Relaxed point defects in PbTeO3 (C2/c)

Each is one defect in a periodic cell, named by the atoms that it adds and removes. Nearby atoms may have rearranged, and its site needn't be the most stable one. Unless it was free, the lattice is the bulk crystal's, which may come from another functional.

Pb in place of one O atom (O71Pb25Te24, charge -4), loosely relaxed in r2SCAN:
120
Lattice="0 9.3868 0 13.3687 2.3467 -0.052 5.3447 0 -17.4135" pbc="T T T"
Pb 6.943 0.924 -16.711
O 17.96 3.026 -16.696
O 17.85 7.974 -16.678
Pb 6.898 5.875 -16.606
O 15.146 7.719 -16.229
O 15.201 3.084 -16.128
Pb 13.959 5.768 -16.046
Pb 13.989 10.573 -15.921
Te 10.355 7.851 -15.772
O 12.189 2.839 -15.663
Te 10.343 3.187 -15.722
O 9.561 6.163 -15.695
O 12.158 7.344 -15.628
O 9.674 1.456 -15.547
O 16.689 5.299 -15.523
O 7.329 3.933 -15.383
O 7.225 8.455 -15.364
Te 16.835 3.46 -15.265
Te 16.687 8.063 -15.201
O 16.39 9.915 -15.138
O 6.193 1.579 -14.365
O 6.058 6.286 -14.185
Te 6.198 3.414 -13.983
O 10.267 3.665 -13.898
Te 6.086 8.142 -13.877
O 10.246 8.292 -13.936
O 14.138 5.963 -13.669
O 13.948 10.683 -13.657
Pb 8.961 5.483 -13.156
Pb 9.041 10.175 -13.154
Pb 12.596 7.888 -12.97
Pb 12.516 3.271 -12.887
O 7.534 3.435 -12.687
O 7.456 8.247 -12.606
Te 15.423 10.525 -12.463
Te 15.375 5.796 -12.27
O 11.401 5.989 -12.29
O 15.385 8.666 -12.257
O 11.334 10.714 -12.209
O 15.231 3.964 -11.961
O 4.704 7.575 -11.522
Te 4.677 5.723 -11.34
O 14.183 6.383 -10.957
Te 4.832 0.889 -10.883
O 14.352 10.835 -10.938
O 9.437 5.057 -10.752
O 6.467 5.615 -10.78
O 9.505 9.474 -10.679
O 5.031 2.749 -10.595
O 12.151 8.53 -10.564
O 11.996 3.842 -10.535
Te 11.221 5.54 -10.463
Te 11.22 10.15 -10.407
Pb 7.594 7.787 -10.183
Pb 7.395 3.478 -10.092
O 6.36 9.744 -9.961
O 3.753 5.583 -9.685
Pb 14.611 8.284 -9.599
O 3.605 0.492 -9.531
Pb 14.693 3.217 -9.475
O 6.35 4.261 -8.206
Pb 4.198 3.663 -8.112
O 14.831 6.434 -8.038
O 6.698 7.209 -7.917
O 14.877 10.701 -7.938
Te 8.51 1.456 -7.639
Pb 4.497 7.916 -7.509
Te 7.764 5.654 -7.422
Pb 11.218 3.742 -7.187
O 12.144 6.229 -7.091
Pb 10.847 8.161 -7.138
O 12.176 11.018 -7.045
O 13.822 4.121 -6.684
O 4.168 5.545 -6.628
Te 13.913 5.988 -6.482
O 4.614 0.932 -6.424
O 9.078 2.903 -6.35
O 9.182 6.878 -6.344
Te 13.894 10.73 -6.337
O 13.695 8.881 -6.115
O 3.144 3.101 -5.374
Pb 6.849 9.921 -5.367
O 3.528 7.592 -5.09
Te 3.392 1.295 -5.039
Pb 6.576 4.097 -4.971
Te 3.171 5.734 -5.037
O 11.28 3.761 -4.877
O 11.08 8.44 -4.892
Pb 9.793 1.856 -4.304
O 7.269 5.963 -4.102
Pb 9.446 6.398 -4.135
O 4.592 5.286 -3.871
Te 12.611 8.411 -3.808
O 4.755 1.363 -3.729
Pb 5.913 7.629 -3.719
Te 12.737 3.696 -3.646
O 8.494 3.546 -3.385
O 8.351 8.478 -3.429
O 12.728 10.246 -3.444
O 12.783 5.529 -3.259
O 1.816 1.744 -2.285
Te 1.803 3.609 -2.305
O 2.424 6.437 -2.273
Te 2.16 8.3 -2.306
O 11.66 3.231 -2.196
O 11.616 8.095 -2.21
O 6.287 3.743 -1.682
O 9.459 10.449 -1.737
Te 8.53 8.839 -1.59
Te 8.166 3.705 -1.526
Pb 4.733 5.571 -1.498
Pb 4.829 1.446 -1.444
O 3.412 3.75 -1.308
O 8.542 5.512 -1.26
O 3.661 8.752 -1.286
O 6.826 9.548 -1.322
Pb 11.912 10.602 -1.007
Pb 11.809 6.178 -0.934
O 0.971 8.417 -0.851
O 0.734 3.971 -0.796

Pb in place of one O atom (O71Pb25Te24, charge +3, atomic moments summing to 0.5 μB), loosely relaxed in r2SCAN:
120
Lattice="0 9.3868 0 13.3687 2.3467 -0.052 5.3447 0 -17.4135" pbc="T T T"
Pb 6.816 1.118 -16.77
O 17.843 3.202 -16.655
Pb 6.783 5.761 -16.673
O 17.76 8.465 -16.461
Pb 13.847 10.636 -16.062
O 9.638 1.643 -15.973
O 15.162 3.052 -16.021
Te 10.392 3.367 -16.016
Pb 14.131 5.83 -15.982
O 12.208 2.914 -15.874
Te 10.389 7.853 -15.877
O 9.488 6.232 -15.703
O 15.068 7.918 -15.726
O 12.154 7.256 -15.538
O 7.234 3.962 -15.196
O 16.48 5.285 -15.169
Te 16.782 3.428 -15.12
O 7.501 8.857 -15.072
Te 16.748 8.158 -14.931
O 16.36 9.965 -14.396
O 6.048 1.677 -14.132
O 10.221 3.645 -14.146
O 6.417 6.406 -14.121
O 10.273 8.535 -14.115
Pb 8.933 1.129 -13.765
Te 6.04 3.507 -13.806
Te 6.266 8.237 -13.778
O 13.794 10.621 -13.719
O 13.893 5.881 -13.618
Pb 8.818 5.477 -13.413
Pb 12.683 7.953 -13.266
Pb 12.464 3.371 -13.129
O 7.465 3.563 -12.555
Te 15.282 10.441 -12.573
Te 15.44 5.752 -12.489
O 15.451 3.905 -12.309
O 7.469 8.321 -12.329
O 15.12 8.648 -12.114
O 11.273 1.565 -12.008
O 11.095 6.536 -11.916
Pb 9.947 8.497 -11.309
O 4.911 2.944 -11.205
Te 4.625 1.091 -11.082
Te 4.553 5.695 -11.01
O 4.794 7.567 -11.021
O 13.937 11.061 -10.972
O 12.084 4.111 -10.801
O 14.569 6.013 -10.845
O 9.31 4.787 -10.739
Pb 7.363 3.435 -10.285
Te 10.957 5.514 -10.29
Te 12.131 10.859 -10.343
O 6.254 5.421 -10.24
O 12.051 8.978 -10.219
O 6.187 0.764 -10.08
Pb 6.931 7.972 -10.049
O 3.494 1.041 -9.576
Pb 14.603 3.847 -9.518
Pb 14.59 7.916 -9.464
O 3.566 5.531 -9.436
O 15.146 11.087 -7.95
O 15.141 5.967 -7.924
Pb 4.069 8.375 -7.887
Pb 4.267 3.414 -7.725
O 12.447 6.329 -7.498
O 12.403 11.008 -7.387
Pb 11.237 8.261 -7.283
Pb 11.21 3.539 -7.099
Te 7.606 1.456 -7.011
Te 7.631 6.147 -7.01
O 6.793 3.141 -6.885
O 6.853 7.845 -6.914
O 13.89 8.763 -6.862
O 9.405 1.932 -6.809
O 9.44 6.606 -6.832
O 4.407 0.857 -6.6
O 4.601 5.345 -6.471
Te 14.022 10.597 -6.525
Te 13.96 5.987 -6.434
O 13.618 4.146 -6.299
O 3.445 7.716 -5.59
O 3.356 3.027 -5.378
O 7.471 5.706 -5.18
Te 3.393 5.889 -5.153
O 7.44 10.353 -5.2
Te 3.322 1.176 -5.093
O 11.331 8.185 -4.968
O 11.19 3.331 -4.859
Pb 6.24 3.81 -4.496
Pb 6.262 8.384 -4.538
Pb 9.75 6.174 -4.214
Pb 9.643 10.738 -4.162
O 4.709 1.001 -3.838
O 4.691 5.864 -3.786
Te 12.67 3.509 -3.701
Te 12.591 8.212 -3.566
O 8.467 3.302 -3.492
O 8.507 8.057 -3.502
O 12.618 5.36 -3.389
O 12.55 10.037 -3.117
O 11.367 7.659 -2.262
Te 1.995 3.599 -2.208
Te 1.951 8.276 -2.197
O 2.22 1.736 -2.079
O 11.664 3.214 -2.13
O 2.172 6.427 -2.049
O 6.56 4.39 -1.868
O 9.221 5.455 -1.817
O 6.509 8.794 -1.771
Te 8.324 3.81 -1.684
Te 8.346 8.448 -1.655
O 9.017 10.191 -1.725
Pb 4.767 1.147 -1.546
Pb 4.696 5.962 -1.51
O 3.538 8.658 -1.264
O 3.539 3.993 -1.217
Pb 11.751 5.644 -1.085
Pb 11.811 10.652 -0.851
O 0.773 3.825 -0.78
O 0.822 8.558 -0.707

Pb in place of one O atom (O71Pb25Te24, charge +1, atomic moments summing to 0.5 μB), loosely relaxed in r2SCAN:
120
Lattice="0 9.3868 0 13.3687 2.3467 -0.052 5.3447 0 -17.4135" pbc="T T T"
Pb 6.839 5.79 -16.718
O 17.894 7.889 -16.713
Pb 6.963 0.962 -16.59
O 17.979 3.214 -16.616
O 15.245 2.918 -16.263
O 15.204 7.849 -16.054
Pb 13.932 6.011 -15.967
Te 10.513 8.077 -15.907
Te 10.414 3.184 -15.788
O 9.997 6.276 -15.833
O 12.372 7.895 -15.814
Pb 14.044 10.355 -15.825
O 12.189 2.633 -15.569
O 9.578 1.528 -15.478
O 16.387 5.314 -15.482
Te 16.706 3.486 -15.257
O 7.398 3.977 -15.334
O 7.281 8.469 -15.281
Te 16.849 8.064 -15.136
O 16.638 9.929 -15.105
O 6.553 1.595 -14.166
O 6.007 6.283 -14.192
O 10.284 8.404 -14.054
O 10.311 3.823 -14.024
Te 6.325 3.439 -13.898
Te 6.117 8.119 -13.842
O 13.857 5.937 -13.674
Pb 9.095 5.832 -13.56
O 14.102 10.627 -13.532
Pb 9.081 0.887 -13.261
Pb 12.482 3.285 -13.034
Pb 12.489 8.152 -12.74
O 7.639 3.698 -12.581
O 7.507 8.078 -12.549
O 15.753 8.579 -12.458
Te 15.709 10.451 -12.517
Te 15.137 5.84 -12.296
O 11.34 1.335 -12.218
O 10.998 6.408 -12.156
O 15.005 4.014 -11.885
O 4.839 7.368 -11.266
Te 4.533 5.497 -11.249
O 13.95 6.543 -11.03
Te 4.734 1.025 -10.875
O 5.185 2.837 -10.847
O 11.393 3.958 -10.798
O 14.944 10.593 -10.801
O 9.01 5.508 -10.472
Te 10.88 5.705 -10.414
O 12.215 8.833 -10.396
Pb 7.543 3.562 -10.32
Pb 7.09 7.521 -10.338
Te 11.819 10.72 -10.337
O 6.126 5.332 -10.189
O 6.229 9.786 -9.965
O 3.426 5.309 -9.755
Pb 14.633 3.191 -9.595
Pb 14.503 8.255 -9.467
Pb 9.172 9.904 -9.508
O 3.564 0.963 -9.394
Pb 4.102 3.651 -7.951
O 15.076 6.171 -7.967
O 15.17 10.812 -7.848
Pb 4.169 8.204 -7.73
O 8.937 1.661 -7.539
O 12.406 11.036 -7.419
O 12.362 6.234 -7.254
Pb 11.44 3.772 -7.169
Pb 11.199 8.192 -7.162
Te 7.112 1.416 -7.035
Te 7.631 6.155 -6.956
O 6.669 3.219 -6.843
O 9.451 6.546 -6.793
O 6.865 7.858 -6.801
O 4.303 5.578 -6.643
O 13.734 4.088 -6.501
O 13.702 8.761 -6.51
O 4.485 0.718 -6.446
Te 14.038 5.955 -6.427
Te 13.948 10.615 -6.423
O 3.297 3.029 -5.476
O 3.358 7.761 -5.347
O 7.44 1.067 -5.201
Te 3.315 1.207 -5.057
O 7.47 5.664 -5.143
Te 3.309 5.905 -5.079
O 11.214 3.51 -4.924
O 11.12 8.172 -4.873
Pb 6.244 3.75 -4.447
Pb 6.24 8.495 -4.435
Pb 9.679 6.108 -4.051
Pb 9.648 10.858 -4.133
O 4.747 5.748 -3.87
O 4.704 1.19 -3.774
Te 12.58 3.565 -3.601
Te 12.486 8.275 -3.577
O 8.442 8.055 -3.459
O 8.481 3.398 -3.414
O 12.631 5.408 -3.313
O 12.422 10.115 -3.246
Te 1.945 3.652 -2.313
O 2.236 6.462 -2.274
Te 1.94 8.312 -2.288
O 2.183 1.795 -2.224
O 11.425 3.183 -2.174
O 11.342 7.79 -2.174
O 9.15 10.264 -1.875
O 6.544 9.094 -1.825
O 6.485 4.21 -1.73
O 9.015 5.555 -1.679
Te 8.311 3.823 -1.57
Te 8.336 8.588 -1.648
Pb 4.639 1.297 -1.508
Pb 4.729 5.903 -1.538
O 3.542 3.995 -1.372
O 3.524 8.704 -1.357
O 0.822 3.936 -0.83
Pb 11.83 5.967 -0.803
O 0.807 8.475 -0.794
Pb 11.78 10.713 -0.8

Pb in place of one O atom (O71Pb25Te24, charge -1, atomic moments summing to 0.5 μB), loosely relaxed in r2SCAN:
120
Lattice="0 9.3868 0 13.3687 2.3467 -0.052 5.3447 0 -17.4135" pbc="T T T"
O 17.803 7.863 -16.714
Pb 6.917 0.923 -16.553
O 17.949 3.128 -16.644
Pb 6.828 5.808 -16.547
O 15.209 2.949 -16.243
O 15.082 7.745 -16.179
Pb 13.84 5.878 -16.068
O 12.147 7.602 -16.034
O 9.602 6.257 -15.891
Te 10.324 7.989 -15.923
Pb 13.946 10.492 -15.798
Te 10.404 3.265 -15.717
O 12.236 2.874 -15.502
O 16.436 5.291 -15.486
O 9.705 1.574 -15.338
Te 16.718 3.463 -15.26
O 7.168 8.428 -15.258
O 7.458 3.999 -15.154
Te 16.68 8.025 -15.208
O 16.42 9.889 -15.194
O 6.337 1.583 -14.243
O 5.842 6.302 -14.223
O 10.36 4.016 -13.997
O 10.235 8.182 -14.043
O 13.816 5.874 -13.755
Te 5.969 8.129 -13.814
Te 6.437 3.374 -13.702
O 13.984 10.802 -13.485
Pb 9.068 5.894 -13.433
Pb 9.043 10.191 -13.147
Pb 12.434 3.346 -12.911
Pb 12.524 8.034 -12.798
O 7.874 3.183 -12.501
O 7.349 8.107 -12.52
Te 15.617 10.524 -12.512
Te 15.152 5.798 -12.418
O 15.401 8.656 -12.37
O 11.25 1.344 -12.275
O 11.052 6.304 -12.108
O 15.038 3.997 -11.968
Te 4.489 5.525 -11.556
O 4.628 7.404 -11.587
O 6.325 5.393 -11.143
O 14.015 6.51 -11.113
O 5.268 2.792 -10.976
Te 4.637 1.043 -10.779
O 15.016 10.758 -10.745
O 12.406 8.815 -10.527
O 11.383 4.059 -10.42
O 8.986 5.607 -10.389
Te 11.716 10.615 -10.388
Te 10.854 5.829 -10.279
Pb 7.109 7.508 -10.313
Pb 7.526 3.6 -10.217
O 3.726 5.345 -9.84
O 6.015 9.716 -9.755
Pb 14.677 8.345 -9.682
Pb 8.964 9.975 -9.709
Pb 14.532 3.316 -9.528
O 3.449 1.343 -9.346
O 15.148 6.1 -8.092
Pb 4.11 3.627 -8.027
O 15.198 10.951 -7.865
Pb 4.282 8.202 -7.659
O 12.399 6.35 -7.508
O 12.42 10.993 -7.483
Pb 11.16 3.471 -7.171
Pb 11.236 8.317 -7.234
Te 7.709 1.415 -6.941
O 7.146 3.202 -6.921
Te 7.606 6.235 -6.916
O 13.683 4.074 -6.675
O 4.276 5.619 -6.709
O 9.379 6.781 -6.748
O 6.717 7.87 -6.719
Te 13.987 5.923 -6.614
O 9.546 1.689 -6.515
O 13.8 8.835 -6.528
Te 13.984 10.695 -6.457
O 4.613 0.697 -6.37
O 3.413 3.06 -5.556
O 3.353 7.751 -5.339
Te 3.372 1.259 -5.082
O 7.506 5.681 -5.121
Te 3.294 5.881 -5.129
O 7.456 1.117 -5
O 11.265 3.361 -4.886
O 11.216 8.2 -4.926
Pb 6.339 3.649 -4.56
Pb 6.225 8.649 -4.355
Pb 9.716 10.777 -4.097
Pb 9.67 6.217 -4.032
O 4.717 5.654 -3.915
O 4.683 1.271 -3.717
Te 12.612 8.236 -3.658
Te 12.633 3.521 -3.596
O 8.527 3.386 -3.452
O 12.617 5.37 -3.325
O 8.48 8.138 -3.347
O 12.658 10.064 -3.27
Te 1.917 3.632 -2.264
Te 1.98 8.284 -2.277
O 2.157 1.776 -2.195
O 2.284 6.433 -2.25
O 11.479 7.798 -2.228
O 11.521 3.123 -2.14
O 6.448 4.078 -1.827
O 6.519 9.219 -1.807
O 8.929 5.545 -1.707
Te 8.291 3.784 -1.625
Pb 4.726 5.859 -1.619
Te 8.25 8.57 -1.504
O 9.147 10.2 -1.466
Pb 4.61 1.338 -1.445
O 3.573 8.684 -1.363
O 3.526 3.972 -1.345
O 0.809 3.866 -0.765
Pb 11.841 5.964 -0.83
O 0.868 8.441 -0.767
Pb 11.815 10.607 -0.829

Pb in place of one O atom (O71Pb25Te24, charge -3, atomic moments summing to 0.5 μB), loosely relaxed in r2SCAN:
120
Lattice="0 9.3868 0 13.3687 2.3467 -0.052 5.3447 0 -17.4135" pbc="T T T"
Pb 6.936 0.959 -16.689
O 17.928 3.063 -16.664
Pb 6.885 5.972 -16.629
O 17.84 7.995 -16.646
O 15.134 7.76 -16.182
O 15.165 3.099 -16.09
Pb 13.991 5.789 -16.035
Pb 13.95 10.582 -15.932
Te 10.297 3.236 -15.802
O 9.565 6.227 -15.819
Te 10.378 7.908 -15.833
O 9.626 1.502 -15.664
O 12.138 2.87 -15.698
O 12.16 7.374 -15.6
O 16.613 5.323 -15.5
O 7.326 4.025 -15.362
O 7.204 8.505 -15.279
Te 16.796 3.484 -15.23
Te 16.682 8.11 -15.164
O 16.378 9.963 -15.133
O 6.157 1.678 -14.335
O 5.972 6.361 -14.098
Te 6.145 3.519 -13.997
O 10.184 3.697 -13.972
O 10.189 8.333 -13.997
Te 6.031 8.214 -13.82
O 14.071 5.939 -13.682
O 13.868 10.681 -13.651
Pb 8.913 5.577 -13.281
Pb 8.983 10.247 -13.255
Pb 12.417 3.306 -12.98
Pb 12.51 7.938 -13.005
O 7.434 3.6 -12.65
O 7.391 8.317 -12.523
Te 15.352 10.526 -12.47
O 11.315 6.015 -12.353
O 11.259 1.334 -12.328
Te 15.275 5.813 -12.252
O 15.339 8.66 -12.299
O 15.112 3.992 -11.878
O 4.519 7.668 -11.53
Te 4.554 5.821 -11.315
O 14.051 6.427 -10.977
Te 4.73 0.982 -10.858
O 14.315 10.757 -10.899
O 9.282 5.248 -10.815
O 9.35 9.761 -10.72
O 4.982 2.824 -10.578
O 11.777 3.844 -10.625
O 6.306 5.818 -10.629
O 11.907 8.538 -10.612
Te 11.104 5.583 -10.528
Te 11.147 10.25 -10.493
Pb 7.595 7.93 -10.185
Pb 7.318 3.689 -10.134
O 6.183 9.73 -9.879
O 3.566 5.695 -9.695
Pb 14.482 8.263 -9.598
O 3.473 0.624 -9.505
Pb 14.546 3.218 -9.516
O 6.366 4.449 -8.086
O 14.833 6.32 -8.085
Te 8.851 1.525 -8.008
Pb 4.149 3.772 -8.009
Pb 4.207 7.981 -7.894
O 15.111 10.715 -7.842
O 6.721 7.348 -7.646
Te 7.755 5.687 -7.353
Pb 11.296 3.553 -7.146
Pb 11.082 8.22 -7.125
O 12.37 10.888 -7.13
O 12.187 6.166 -6.962
O 13.873 4.012 -6.734
O 3.976 5.693 -6.657
Te 13.986 5.864 -6.489
O 4.76 9.856 -6.499
O 9.194 2.52 -6.288
O 9.12 7.294 -6.288
Te 14.045 10.678 -6.286
O 13.896 8.821 -6.092
Pb 7.468 8.933 -6.1
O 3.597 2.931 -5.651
Te 3.684 1.143 -5.126
Te 3.12 5.766 -4.983
O 3.309 7.62 -4.891
O 11.211 8.476 -4.884
O 11.379 3.519 -4.831
Pb 6.598 4.058 -4.79
Pb 9.934 1.707 -4.21
Pb 9.509 6.383 -4.139
O 7.329 5.957 -4.008
O 4.644 5.347 -3.903
O 5.021 1.275 -3.797
Pb 5.96 7.658 -3.669
Te 12.652 8.349 -3.696
Te 12.797 3.624 -3.546
O 8.564 3.414 -3.402
O 8.477 8.43 -3.388
O 12.794 10.176 -3.312
O 12.726 5.472 -3.239
Te 1.834 3.551 -2.268
Te 2.156 8.276 -2.282
O 2.43 6.409 -2.196
O 11.541 8.013 -2.195
O 11.669 3.156 -2.135
O 1.669 1.708 -2.049
O 6.4 3.812 -1.754
Te 8.274 3.703 -1.55
Pb 5.005 1.335 -1.509
Pb 4.751 5.56 -1.506
Te 8.613 8.679 -1.519
O 9.427 10.357 -1.519
O 8.795 5.486 -1.38
O 3.729 8.751 -1.376
O 3.482 3.671 -1.347
O 6.838 9.233 -1.282
Pb 11.841 6.133 -0.867
Pb 11.946 10.591 -0.879
O 0.775 4.12 -0.823
O 1.042 8.392 -0.752

Pb in place of one O atom (O71Pb25Te24, charge -5, atomic moments summing to 0.5 μB), loosely relaxed in r2SCAN:
120
Lattice="0 9.3868 0 13.3687 2.3467 -0.052 5.3447 0 -17.4135" pbc="T T T"
Pb 6.958 0.936 -16.718
O 17.959 3.008 -16.668
O 17.865 7.979 -16.668
Pb 6.901 5.863 -16.644
O 15.163 7.711 -16.215
O 15.193 3.064 -16.116
Pb 13.976 5.77 -16.037
Pb 13.974 10.554 -15.914
Te 10.38 7.872 -15.761
O 12.17 2.803 -15.683
Te 10.329 3.182 -15.739
O 9.609 6.175 -15.673
O 12.19 7.391 -15.615
O 9.641 1.461 -15.541
O 16.661 5.287 -15.53
O 7.346 3.928 -15.417
O 7.266 8.473 -15.362
Te 16.825 3.45 -15.252
Te 16.706 8.052 -15.189
O 16.39 9.901 -15.112
O 6.183 1.594 -14.365
O 6.088 6.289 -14.199
Te 6.206 3.434 -14.014
O 10.271 3.677 -13.917
Te 6.11 8.145 -13.895
O 10.26 8.315 -13.925
O 14.145 5.96 -13.663
O 13.936 10.665 -13.656
Pb 8.979 5.52 -13.185
Pb 9.049 10.186 -13.132
Pb 12.515 3.269 -12.908
Pb 12.614 7.909 -12.937
O 7.536 3.463 -12.716
O 7.454 8.249 -12.601
Te 15.44 10.487 -12.488
O 11.393 5.997 -12.305
O 15.387 8.627 -12.326
Te 15.352 5.781 -12.235
O 11.339 10.711 -12.225
O 15.191 3.948 -11.944
O 4.625 7.543 -11.568
Te 4.67 5.693 -11.365
Te 4.838 0.836 -10.888
O 14.138 6.382 -10.948
O 14.4 10.77 -10.933
O 6.444 5.644 -10.755
O 9.421 5.124 -10.747
O 5.048 2.692 -10.59
O 11.949 3.823 -10.585
O 9.509 9.581 -10.627
Te 11.224 5.542 -10.476
O 12.114 8.525 -10.549
Te 11.259 10.191 -10.399
Pb 7.65 7.732 -10.152
Pb 7.409 3.467 -10.113
O 6.335 9.649 -9.94
O 3.708 5.492 -9.743
O 3.595 0.464 -9.548
Pb 14.707 3.15 -9.462
Pb 14.641 8.274 -9.546
O 6.379 4.147 -8.201
Pb 4.208 3.618 -8.101
O 14.896 6.456 -7.957
O 6.787 7.08 -7.982
O 14.845 10.644 -7.971
Te 8.824 1.518 -7.86
Te 7.787 5.523 -7.392
Pb 4.639 7.985 -7.437
Pb 11.238 3.743 -7.165
O 12.185 6.224 -7.124
Pb 10.845 8.114 -7.136
O 12.198 11.026 -7.03
O 13.889 4.15 -6.575
O 4.258 5.482 -6.555
O 4.198 1.138 -6.509
O 9.105 2.912 -6.422
Te 13.927 6.023 -6.422
O 9.208 6.804 -6.351
Te 13.914 10.715 -6.344
O 13.681 8.876 -6.094
Pb 6.654 9.965 -5.897
O 3.526 7.626 -5.099
O 2.963 3.178 -5.05
Te 3.19 5.767 -5.032
Te 3.195 1.336 -4.949
Pb 6.495 4.129 -4.906
O 11.073 8.435 -4.892
O 11.252 3.681 -4.842
Pb 9.624 1.738 -4.406
O 7.24 6 -4.088
Pb 9.427 6.36 -4.117
O 4.716 1.264 -3.796
O 4.577 5.332 -3.819
Pb 5.985 7.796 -3.792
Te 12.594 8.412 -3.796
Te 12.707 3.68 -3.627
O 8.471 3.518 -3.409
O 8.376 8.444 -3.386
O 12.712 10.246 -3.418
O 12.743 5.525 -3.279
Te 1.843 3.662 -2.285
Te 2.176 8.338 -2.265
O 1.89 1.798 -2.24
O 2.45 6.481 -2.206
O 11.592 8.08 -2.205
O 11.685 3.269 -2.119
O 9.461 10.457 -1.777
O 6.301 3.775 -1.692
Te 8.553 8.84 -1.559
Pb 4.857 1.476 -1.533
Te 8.177 3.682 -1.545
Pb 4.794 5.678 -1.531
O 3.444 3.845 -1.286
O 8.603 5.48 -1.271
O 6.841 9.54 -1.284
O 3.635 8.82 -1.199
Pb 11.816 6.151 -0.959
Pb 11.892 10.619 -1.007
O 0.741 3.99 -0.781
O 0.949 8.451 -0.841

Pb in place of one Te atom (O72Pb25Te23, charge -2), loosely relaxed in r2SCAN:
120
Lattice="0 9.3868 0 13.3687 2.3467 -0.052 5.3447 0 -17.4135" pbc="T T T"
O 17.881 3.208 -16.66
O 17.847 7.852 -16.662
Pb 6.895 1.051 -16.609
Pb 6.867 5.74 -16.624
O 15.141 3.039 -16.161
O 15.127 7.751 -16.117
Pb 13.932 5.847 -15.97
Pb 13.95 10.503 -15.93
Te 10.368 7.91 -15.778
Te 10.34 3.156 -15.737
O 9.652 6.183 -15.713
O 12.154 2.722 -15.563
O 12.185 7.505 -15.578
O 9.583 1.462 -15.526
O 7.204 3.882 -15.261
O 16.443 5.276 -15.275
Te 16.71 3.425 -15.203
Te 16.72 8.097 -15.172
O 7.228 8.582 -15.21
O 16.476 9.954 -15.238
O 6.092 1.626 -14.084
O 6.035 6.321 -14.144
O 10.206 3.679 -13.922
O 10.174 8.317 -13.936
Te 6.083 3.471 -13.803
Te 6.057 8.157 -13.808
O 13.897 5.931 -13.7
O 13.923 10.657 -13.656
Pb 8.97 5.606 -13.315
Pb 8.933 10.222 -13.232
Pb 12.392 3.219 -12.834
Pb 12.422 7.933 -12.846
O 7.493 3.605 -12.552
O 7.43 8.205 -12.505
Te 15.245 5.84 -12.377
Te 15.336 10.531 -12.4
O 11.177 6.01 -12.233
O 15.343 8.684 -12.174
O 11.168 10.672 -12.178
O 15.224 4.004 -12.053
O 5.001 2.911 -11.113
Te 4.626 5.732 -11.072
Te 4.638 1.074 -11.018
O 14.047 6.326 -11.02
O 4.874 7.593 -11.027
O 14.233 10.911 -10.929
O 9.167 5.181 -10.608
O 11.689 3.839 -10.5
O 11.767 8.51 -10.475
O 9.19 9.711 -10.547
Te 10.987 5.567 -10.402
Pb 7.392 3.496 -10.259
Te 10.979 10.203 -10.347
Pb 7.32 8.082 -10.226
O 6.216 0.678 -10.082
O 6.238 5.417 -10.145
O 3.488 5.46 -9.612
O 3.518 0.998 -9.509
Pb 14.536 3.371 -9.521
Pb 14.529 8.103 -9.539
O 15.085 6.206 -8.141
Pb 4.16 3.497 -7.874
O 15.277 11.045 -7.886
Pb 4.364 8.364 -7.728
O 12.508 11.167 -7.592
O 12.451 6.282 -7.41
Pb 11.337 3.719 -7.212
Pb 11.272 8.142 -7.239
Te 7.681 1.492 -7.134
O 6.889 3.18 -7.09
O 9.484 1.985 -6.974
Te 7.595 6.156 -6.962
O 6.87 7.879 -6.866
O 9.432 6.576 -6.836
O 13.776 8.848 -6.833
O 13.793 4.128 -6.581
O 4.606 5.437 -6.643
Te 13.996 10.686 -6.565
Te 14.146 5.978 -6.511
O 4.885 0.648 -6.388
O 3.04 3.235 -5.837
O 3.647 7.638 -5.408
O 7.564 1.138 -5.267
Te 3.385 5.776 -5.261
O 7.484 5.682 -5.15
Pb 3.167 1.162 -5.01
O 11.299 3.477 -4.92
O 11.318 8.164 -4.943
Pb 6.213 3.508 -4.551
Pb 6.048 8.822 -4.623
Pb 9.756 10.815 -4.261
Pb 9.603 6.177 -4.143
O 4.578 5.386 -3.847
O 4.948 1.457 -3.616
Te 12.676 3.574 -3.633
Te 12.646 8.224 -3.613
O 8.512 3.294 -3.511
O 8.551 8.178 -3.499
O 12.682 5.407 -3.279
O 12.638 10.063 -3.25
O 11.567 3.152 -2.182
Te 2.011 3.6 -2.184
O 11.485 7.798 -2.205
Te 2.073 8.313 -2.246
O 2.297 6.455 -2.121
O 2.158 1.764 -1.922
O 6.46 4.04 -1.88
O 8.931 5.509 -1.816
O 9.318 10.281 -1.801
Te 8.304 3.752 -1.694
Te 8.508 8.589 -1.661
Pb 4.739 5.876 -1.639
O 6.725 9.118 -1.567
Pb 4.907 1.289 -1.453
O 3.701 8.676 -1.398
O 3.49 4.054 -1.114
Pb 11.834 5.951 -0.858
Pb 11.875 10.653 -0.887
O 0.77 3.971 -0.812
O 0.941 8.566 -0.756
